Relaxed crystal structures

Na2Mo3Te3O16 (C2), relaxed in r2SCANh:
{"group": "C2", "cell": {"a": 10.369, "b": 11.264, "c": 7.288, "beta": 127.75}, "sites": [["Na", "2a", 0, 0, 0], ["Na", "2b", 0, 0.4006, 0.5], ["Mo", "2a", 0, 0.4984, 0], ["Mo", "4c", 0.2262, 0.6591, 0.4779], ["Te", "2b", 0, 0.9089, 0.5], ["Te", "4c", 0.2189, 0.7471, 0.9999], ["O", "4c", 0.0278, 0.6529, 0.8395], ["O", "4c", 0.0524, 0.4055, 0.8674], ["O", "4c", 0.0653, 0.1623, 0.3271], ["O", "4c", 0.0984, 0.8875, 0.8421], ["O", "4c", 0.161, 0.7961, 0.5671], ["O", "4c", 0.1861, 0.5564, 0.61], ["O", "4c", 0.2144, 0.5459, 0.2626], ["O", "4c", 0.2404, 0.7869, 0.2636]]}

Cs2MoO4 (Pnma), relaxed in r2SCANh:
{"group": "Pnma", "cell": {"a": 8.526, "b": 6.53, "c": 11.624}, "sites": [["Cs", "4c", 0.6702, 0.25, 0.4156], ["Cs", "4c", 0.9901, 0.25, 0.7064], ["Mo", "4c", 0.2249, 0.25, 0.4216], ["O", "4c", 0.0188, 0.25, 0.4189], ["O", "4c", 0.2931, 0.25, 0.5652], ["O", "8d", 0.2965, 0.0288, 0.3522]]}

CsLiMoO4 (F-43m), relaxed in r2SCANh:
{"group": "F-43m", "cell": {"a": 8.399}, "sites": [["Mo", "4a", 0, 0, 0], ["Li", "4c", 0.25, 0.25, 0.25], ["Cs", "4b", 0.5, 0.5, 0.5], ["O", "16e", 0.1207, 0.1207, 0.1207]]}

CsLiMoO4 (Cc), relaxed in r2SCANh:
{"group": "Cc", "cell": {"a": 10.098, "b": 5.83, "c": 11.679, "beta": 124.36}, "sites": [["Mo", "4a", 0, 0.0021, 0], ["Li", "4a", 0.2501, 0.9941, 0.3752], ["Cs", "4a", 0.4997, -0.0139, 0.7461], ["O", "4a", 0.1491, 0.9863, 0.1791], ["O", "4a", 0.8517, 0.7948, 0.9558], ["O", "4a", 0.9128, 0.2768, 0.9585], ["O", "4a", 0.0865, -0.0477, 0.9072]]}

RbLiMoO4 (Cc), relaxed in r2SCANh:
{"group": "Cc", "cell": {"a": 9.702, "b": 5.655, "c": 11.166, "beta": 123.14}, "sites": [["Mo", "4a", 0, 0.0001, 0], ["Li", "4a", 0.2509, 0.9903, 0.376], ["Rb", "4a", 0.502, 0.9693, 0.7468], ["O", "4a", 0.1685, 0.9624, 0.1772], ["O", "4a", 0.8396, 0.81, 0.9683], ["O", "4a", 0.9309, 0.2951, 0.9728], ["O", "4a", 0.0608, 0.9353, 0.8813]]}

CsNaMoO4 (Cc), relaxed in r2SCANh:
{"group": "Cc", "cell": {"a": 10.513, "b": 5.994, "c": 11.829, "beta": 122.37}, "sites": [["Mo", "4a", 0, -0.0002, 0], ["Na", "4a", 0.2504, 0.9952, 0.3775], ["Cs", "4a", 0.5006, 0.9624, 0.7478], ["O", "4a", 0.1598, 0.9514, 0.1607], ["O", "4a", 0.8499, 0.8323, 0.9766], ["O", "4a", 0.9488, 0.2836, 0.9834], ["O", "4a", 0.0422, 0.9356, 0.8782]]}

KLiMoO4 (P63), relaxed in r2SCANh:
{"group": "P6_3", "cell": {"a": 5.419, "c": 9.421}, "sites": [["K", "2a", 0, 0, 0], ["Mo", "2b", "1/3", "2/3", 0.2728], ["Li", "2b", "1/3", "2/3", 0.6604], ["O", "2b", "1/3", "2/3", 0.4594], ["O", "6c", 0.3388, 0.3615, 0.2136]]}

RbNaMoO4 (Cc), relaxed in r2SCANh:
{"group": "Cc", "cell": {"a": 10.231, "b": 5.788, "c": 11.322, "beta": 121.45}, "sites": [["Mo", "4a", 0, -0.0027, 0], ["Na", "4a", 0.2502, 0.9977, 0.3796], ["Rb", "4a", 0.4977, 0.9557, 0.7476], ["O", "4a", 0.168, 0.9337, 0.1587], ["O", "4a", 0.8445, 0.8404, 0.985], ["O", "4a", 0.9615, 0.2961, 0.9903], ["O", "4a", 0.028, 0.9245, 0.8636]]}

CsNaMoO4 (Pc), relaxed in r2SCANh:
{"group": "Pn", "cell": {"a": 5.924, "b": 6.086, "c": 8.893, "beta": 89.87}, "sites": [["Mo", "2a", 0, 0.2851, 0], ["Na", "2a", 0.5074, 0.2225, 0.2494], ["Cs", "2a", 1.013, 0.2238, 0.4999], ["O", "2a", 0.1558, 0.2214, 0.1626], ["O", "2a", 0.0735, 0.1048, 0.8531], ["O", "2a", 0.0554, 0.5581, 0.9449], ["O", "2a", 0.7094, 0.2619, 0.0401]]}

CsNaMoO4 (Pna21), relaxed in r2SCANh:
{"group": "Pna2_1", "cell": {"a": 9.315, "b": 10.401, "c": 6.139}, "sites": [["Mo", "4a", 0.2113, 0.4221, 0.25], ["Na", "4a", 0.7838, 0.418, 0.2515], ["Cs", "4a", 0.501, 0.7513, 0.2488], ["O", "4a", 0.0241, 0.4318, 0.2263], ["O", "4a", 0.256, 0.2804, 0.3935], ["O", "4a", 0.273, 0.5579, 0.3944], ["O", "4a", 0.2848, 0.4212, 0.985]]}

RbNaMoO4 (Pna21), relaxed in r2SCANh:
{"group": "Pna2_1", "cell": {"a": 8.688, "b": 10.195, "c": 6.093}, "sites": [["Mo", "4a", 0.2136, 0.4228, 0.25], ["Na", "4a", 0.7595, 0.4208, 0.2524], ["Rb", "4a", 0.502, 0.7625, 0.2554], ["O", "4a", 0.0153, 0.4426, 0.21], ["O", "4a", 0.2472, 0.281, 0.4105], ["O", "4a", 0.2854, 0.5631, 0.3848], ["O", "4a", 0.2982, 0.4087, 0.9878]]}

RbNaMoO4 (P3), relaxed in r2SCANh:
{"group": "P3", "cell": {"a": 5.979, "c": 7.788}, "sites": [["Na", "1a", 0, 0, 0], ["Rb", "1a", 0, 0, 0.4986], ["Mo", "1b", "1/3", "2/3", 0.2679], ["O", "1b", "1/3", "2/3", 0.4914], ["Rb", "1b", "1/3", "2/3", 0.8389], ["Mo", "1c", "2/3", "1/3", 0.7186], ["O", "1c", "2/3", "1/3", 0.493], ["Na", "1c", "2/3", "1/3", 0.2022], ["O", "3d", 0.2886, 0.3691, 0.1889], ["O", "3d", 0.8162, 0.6513, 0.7986]]}

CsNaMoO4 (P3), relaxed in r2SCANh:
{"group": "P3", "cell": {"a": 6.123, "c": 8.094}, "sites": [["Na", "1a", 0, 0, 0], ["Cs", "1a", 0, 0, 0.4998], ["Mo", "1b", "1/3", "2/3", 0.265], ["O", "1b", "1/3", "2/3", 0.4798], ["Cs", "1b", "1/3", "2/3", 0.839], ["Mo", "1c", "2/3", "1/3", 0.7311], ["O", "1c", "2/3", "1/3", 0.5137], ["Na", "1c", "2/3", "1/3", 0.2295], ["O", "3d", 0.3051, 0.3802, 0.192], ["O", "3d", 0.819, 0.6452, 0.8065]]}
